Relaxed surfaces of Sr6ZrO8 (Fm-3m)

Miller indices refer to the conventional cell with roughly a = 10.2 Å. A slab's termination, or an adsorbate's site, needn't be the most stable one. Unless it was free, the lattice is the bulk crystal's, which may come from another functional.

A (100) slab (24 O, 18 Sr and 3 Zr atoms), relaxed in r2SCAN with the first 15 atoms held:
45
Lattice="7.1732 0 0 0 7.1732 0 0 0 28.4764" pbc="T T F"
O 3.587 3.587 12.772
O 3.587 0 13.168
Sr 1.793 1.793 13.168
Sr 5.38 1.793 13.168
O 0 3.587 13.168
Sr 1.793 5.38 13.168
Sr 5.38 5.38 13.168
O 0 0 13.564
Zr 0 0 15.704
Sr 3.587 0 15.704
O 1.513 1.513 15.704
O 5.66 1.513 15.704
Sr 0 3.587 15.704
O 1.513 5.66 15.704
O 5.66 5.66 15.704
O 0 0 7.935
O 3.587 0 8.183
Sr 1.751 1.751 8.161
Sr 5.422 1.751 8.161
O 0 3.587 8.183
Sr 1.751 5.422 8.161
Sr 5.422 5.422 8.161
O 3.587 3.587 8.458
Sr 3.587 0 10.64
O 2.077 2.077 10.623
O 5.097 2.077 10.623
Sr 0 3.587 10.64
Zr 3.587 3.587 10.615
O 2.077 5.097 10.623
O 5.097 5.097 10.623
O 0 0 17.835
O 3.587 0 18.306
Sr 1.768 1.768 18.251
Sr 5.406 1.768 18.251
O 0 3.587 18.306
Sr 1.768 5.406 18.251
Sr 5.406 5.406 18.251
O 3.587 3.587 18.515
Zr 3.587 3.587 20.515
O 2.114 2.114 20.695
O 5.059 2.114 20.695
O 2.114 5.059 20.695
O 5.059 5.059 20.695
Sr 3.587 0 20.886
Sr 0 3.587 20.886

A (111) slab (32 O, 24 Sr and 4 Zr atoms), relaxed in r2SCAN:
60
Lattice="7.1732 0 0 0 12.4243 0 0 0 27.1137" pbc="T T F"
Sr 1.797 1.273 7.98
Sr 5.16 7.143 7.985
Sr 6.975 10.48 7.955
O 6.925 8.424 8.972
O 1.493 11.581 9.11
O 3.442 1.959 9.268
O 0.149 1.78 9.446
O 5.197 5.465 9.438
O 3.729 8.02 9.476
O 5.691 11.411 9.5
O 2.049 5.316 9.654
Sr 5.379 3.128 10.254
Sr 1.879 9.254 10.477
Sr 0.068 6.226 10.633
Sr 3.675 12.379 10.56
Zr 0.001 0.041 10.676
Zr 3.544 6.175 10.67
Sr 1.887 3.154 10.762
Sr 5.441 9.248 10.859
O 5.673 0.862 11.784
O 0.107 10.679 11.831
O 1.526 0.794 11.876
O 3.664 4.468 11.879
O 2.075 7.183 11.856
O 5.102 7.086 11.999
O 7.15 4.157 12.063
O 3.562 10.338 12.089
Sr 7.098 2.116 13.509
Sr 5.369 5.144 13.495
Sr 1.789 11.359 13.506
Sr 1.782 5.21 13.618
Sr 3.512 8.238 13.604
Sr 5.375 11.419 13.608
O 7.149 0.016 15.025
O 1.515 3.267 15.114
O 3.564 6.196 15.051
O 0.077 5.886 15.235
O 5.113 9.56 15.237
O 5.662 3.171 15.258
O 2.087 9.492 15.33
O 3.694 12.099 15.283
Sr 1.854 1.106 16.255
Zr 7.13 4.178 16.444
Sr 5.474 7.199 16.352
Zr 3.588 10.313 16.438
Sr 3.654 4.127 16.481
Sr 5.465 1.1 16.637
Sr 0.088 10.399 16.554
Sr 1.793 7.225 16.86
O 5.636 5.038 17.46
O 0.143 2.333 17.637
O 2.104 11.367 17.614
O 1.61 4.888 17.676
O 3.736 8.573 17.668
O 7.029 8.394 17.845
O 5.08 11.197 18.004
O 3.339 1.93 18.141
Sr 1.574 3.211 19.128
Sr 5.383 9.08 19.133
Sr 3.389 12.298 19.158

A (210) slab (40 O, 30 Sr and 5 Zr atoms), relaxed in r2SCAN with the first 29 atoms held:
75
Lattice="10.1444 0 0 -5.0722 11.3418 0 0 0 26.1387" pbc="T T F"
O 5.072 4.183 11.28
Sr 2.536 4.537 11.457
Sr 7.608 4.537 11.457
O -2.536 10.208 11.457
Sr 0 10.208 11.457
O 2.536 10.208 11.457
Sr 5.072 10.208 11.457
O 0 4.891 11.634
O 5.072 1.311 12.237
Sr 2.536 1.134 12.591
Sr 7.608 1.134 12.591
O -2.14 6.805 12.591
Zr 0 6.805 12.591
O 2.14 6.805 12.591
O 0 0.957 12.945
O 0 8.719 13.548
Sr 0 3.403 13.725
O 2.536 3.403 13.725
Sr 5.072 3.403 13.725
O 7.608 3.403 13.725
Sr -2.536 9.073 13.725
Sr 2.536 9.073 13.725
O 5.072 9.428 13.902
O 0 5.848 14.505
Zr 0 0 14.859
O 2.14 0 14.859
O 8.004 0 14.859
Sr -2.536 5.671 14.859
Sr 2.536 5.671 14.859
O 0 3.716 7.969
Sr 2.36 3.461 8.147
Sr 7.784 3.461 8.147
O -3.091 9.19 8.082
O 3.091 9.19 8.082
Zr 5.072 9.284 8.345
O 5.072 3.331 8.446
Sr 0 5.696 9.189
O 5.072 11.033 9.173
Sr -2.423 11.287 9.155
Sr 2.423 11.287 9.155
O 2.549 5.564 9.263
Sr 5.072 5.569 9.261
O 7.595 5.564 9.263
O 5.072 0.298 9.456
O 5.072 8.111 9.953
O 2.919 2.229 10.209
Zr 5.072 2.246 10.231
O 7.226 2.229 10.209
Sr -2.472 7.886 10.179
Sr 2.472 7.886 10.179
O 0 7.785 10.643
O 5.072 5.539 15.143
O 0 1.888 15.881
Sr 2.526 2.317 16.15
Sr 7.619 2.317 16.15
Sr 0 7.954 16.105
Sr 5.072 8.003 16.147
O -2.559 7.863 16.152
O 2.559 7.863 16.152
O 5.072 2.648 16.4
O 5.072 10.391 16.807
Zr 5.072 4.689 16.942
O 2.991 4.576 17.009
O 7.153 4.576 17.009
Sr -2.416 10.271 17.006
Sr 2.416 10.271 17.006
O 0 10.267 17.209
O 5.072 6.352 18.107
O 0 6.688 18.148
Sr 0 1.031 18.184
O 2.501 0.983 18.163
O 7.643 0.983 18.163
Sr 5.072 1.008 18.267
Sr -2.315 6.428 18.259
Sr 2.315 6.428 18.259

A (311) slab (32 O, 24 Sr and 4 Zr atoms), relaxed in r2SCAN with the first 26 atoms held:
60
Lattice="7.1732 0 0 -3.5866 11.8954 0 0 0 29.0446" pbc="T T F"
O 2.073 6.776 12.169
O 5.1 6.776 12.169
O 3.587 1.081 12.288
O 0 0.913 12.646
Sr 1.793 2.703 13.053
Sr 5.38 2.703 13.053
Sr 3.587 8.651 13.053
O 3.587 4.494 13.459
O 0 4.326 13.817
O -2.073 10.526 13.937
O 2.073 10.526 13.937
Zr 0 0 14.582
Sr 3.587 0 14.582
Sr -1.793 5.948 14.582
Sr 1.793 5.948 14.582
O 1.513 1.369 15.227
O 5.66 1.369 15.227
O 3.587 7.57 15.347
O 0 7.401 15.705
Sr 0 3.244 16.111
Sr -1.793 9.192 16.111
Sr 1.793 9.192 16.111
O 3.587 10.983 16.518
O 0 10.814 16.876
O -1.513 5.119 16.995
O 1.513 5.119 16.995
O 3.587 3.555 8.024
Sr 1.891 5.027 8.568
Sr 5.282 5.027 8.568
O 0 6.476 9.296
O 3.587 6.43 9.54
Sr 3.587 2.367 9.981
Sr -1.745 8.193 10.097
Sr 1.745 8.193 10.097
O 0 9.844 10.599
O 2.082 4.072 10.818
O 5.091 4.072 10.818
O 3.587 9.695 10.821
Sr 0 5.434 11.596
Zr 3.587 5.451 11.619
Sr -1.784 11.248 11.669
Sr 1.784 11.248 11.669
Sr 1.78 0.495 17.692
Sr 5.393 0.495 17.692
Sr 3.587 6.652 17.728
Zr 0 6.495 17.759
O -1.524 7.904 18.155
O 1.524 7.904 18.155
O 0 2.159 18.393
O 3.587 2.057 18.655
Sr 1.673 3.735 19.29
Sr 5.5 3.735 19.29
Sr 0 9.626 19.336
O 0 5.41 19.451
O -1.448 11.536 19.919
O 1.448 11.536 19.919
Zr 3.587 1.148 20.469
Sr 0 0.787 20.845
O 1.981 2.193 21.087
O 5.192 2.193 21.087
